Relaxed structures: Zn0.875Cd0.125Se0.875Te0.125/Hg0.1875Zn0.8125Se on GaAs(001)

Each layer is strained to the substrate's lattice, and an alloy is one quasirandom cell.

Bulk Zn0.875Cd0.125Se0.875Te0.125, strained in its (001) plane (2 Cd, 14 Se, 2 Te and 14 Zn atoms), relaxed in r2SCAN+rVV10:
32
Lattice="7.9917 0 0 0 7.9917 0 0 0 11.7786" pbc="T T T"
Zn 0.064 0.037 0.667
Cd 3.901 0.023 0.658
Zn 7.985 3.964 0.742
Zn 4.015 3.966 0.77
Se 1.989 3.975 2.186
Se 6.012 3.954 2.205
Se 1.88 0.019 2.296
Te 6.075 0.021 2.297
Zn 1.901 5.966 3.635
Zn 1.974 2.027 3.708
Zn 6.096 5.868 3.707
Zn 5.996 2.102 3.795
Se 0 2.022 5.177
Se 3.982 2.019 5.161
Se 0.018 5.973 5.207
Te 3.984 5.98 5.184
Zn 7.966 0.023 6.605
Zn 7.976 3.978 6.614
Zn 4.026 0.103 6.681
Zn 4.016 3.899 6.706
Se 1.98 0.124 8.018
Se 1.968 3.884 7.999
Se 6.017 0.012 8.126
Se 6.032 3.982 8.101
Zn 1.966 2.029 9.54
Cd 1.975 5.983 9.517
Zn 6.028 5.975 9.54
Zn 6.032 2.013 9.559
Se 3.986 2.127 10.911
Se 0.02 2.016 11.017
Se 4.097 5.857 11.012
Se 7.909 5.982 11.12

A superlattice of the two layers (3 Cd, 4 Hg, 44 Se, 4 Te and 41 Zn atoms), relaxed in r2SCAN:
96
Lattice="7.9917 0 0 0 7.9917 0 0 0 35.2205" pbc="T T T"
Zn 0.085 0.027 0.621
Cd 3.879 7.984 0.62
Zn 0.025 3.972 0.729
Zn 4.001 3.995 0.8
Te 6.08 0.002 2.236
Se 1.987 3.978 2.206
Se 6.03 3.97 2.181
Se 1.877 0.019 2.283
Zn 1.906 5.974 3.631
Zn 1.981 2.019 3.701
Zn 6.01 2.087 3.742
Zn 6.115 5.875 3.689
Se 4.001 2.014 5.129
Se 7.989 2.016 5.15
Se 0.023 5.973 5.195
Te 3.998 5.978 5.16
Zn 7.967 0.024 6.583
Zn 7.974 3.972 6.59
Zn 4.03 0.1 6.651
Zn 4.02 3.894 6.681
Se 1.983 0.121 7.984
Se 1.97 3.882 7.971
Se 6.02 0.006 8.094
Se 6.032 3.973 8.076
Zn 1.967 2.023 9.506
Zn 6.034 2 9.531
Cd 1.967 5.985 9.488
Zn 6.026 5.972 9.504
Se 3.988 2.101 10.869
Se 0.018 2.007 10.982
Se 4.096 5.873 10.972
Se 7.899 5.982 11.09
Zn 0.036 0.034 12.42
Cd 3.914 0.019 12.435
Zn 4.016 3.96 12.466
Zn 7.973 3.959 12.478
Se 5.987 3.938 13.926
Se 2.001 3.959 13.88
Se 1.865 0.012 14.04
Te 6.079 0.036 14.092
Zn 1.914 5.934 15.335
Zn 1.975 2.035 15.427
Zn 6.075 5.841 15.436
Zn 5.971 2.135 15.585
Se 3.939 2.025 16.938
Se 0.021 2.15 16.9
Se 0.026 5.815 16.878
Te 3.966 5.971 16.922
Zn 3.974 0.087 18.421
Hg 7.979 7.969 18.39
Zn 3.963 3.914 18.479
Zn 0.026 3.984 18.499
Se 2.012 3.983 19.929
Se 5.971 3.976 19.875
Se 2.109 0.014 19.973
Se 5.854 0.019 19.958
Zn 2.069 5.986 21.343
Zn 5.915 5.971 21.304
Zn 2.035 2.008 21.368
Zn 5.924 2.019 21.353
Se 7.973 1.998 22.645
Se 7.98 6 22.596
Se 3.986 2.009 22.866
Se 4.002 5.993 22.857
Zn 3.995 0.004 24.292
Zn 3.994 4.006 24.279
Hg 7.99 4.018 24.341
Hg 7.99 7.976 24.347
Se 2.131 0.005 25.881
Se 5.858 0.005 25.879
Se 2.142 4.004 25.857
Se 5.847 4.005 25.858
Zn 2.079 2.017 27.274
Zn 5.918 2.015 27.267
Zn 2.079 5.988 27.275
Zn 5.917 5.992 27.269
Se 0 5.904 28.549
Se -0.001 2.102 28.55
Se 4.003 1.999 28.791
Se 4.003 6.015 28.787
Hg 0.007 0.007 30.146
Zn 7.98 4.004 30.067
Zn 4.005 0.009 30.217
Zn 4.019 4.012 30.188
Se 1.963 4.006 31.512
Se 6.043 4.009 31.563
Se 5.905 0.004 31.743
Se 2.104 7.989 31.734
Zn 2.008 2.081 33.002
Zn 6.015 2.06 33.049
Zn 1.98 5.915 33.029
Zn 6.02 5.95 33.067
Se 3.992 2.159 34.411
Se 3.984 5.826 34.41
Se 0.038 2.032 34.45
Se 0.027 5.966 34.495
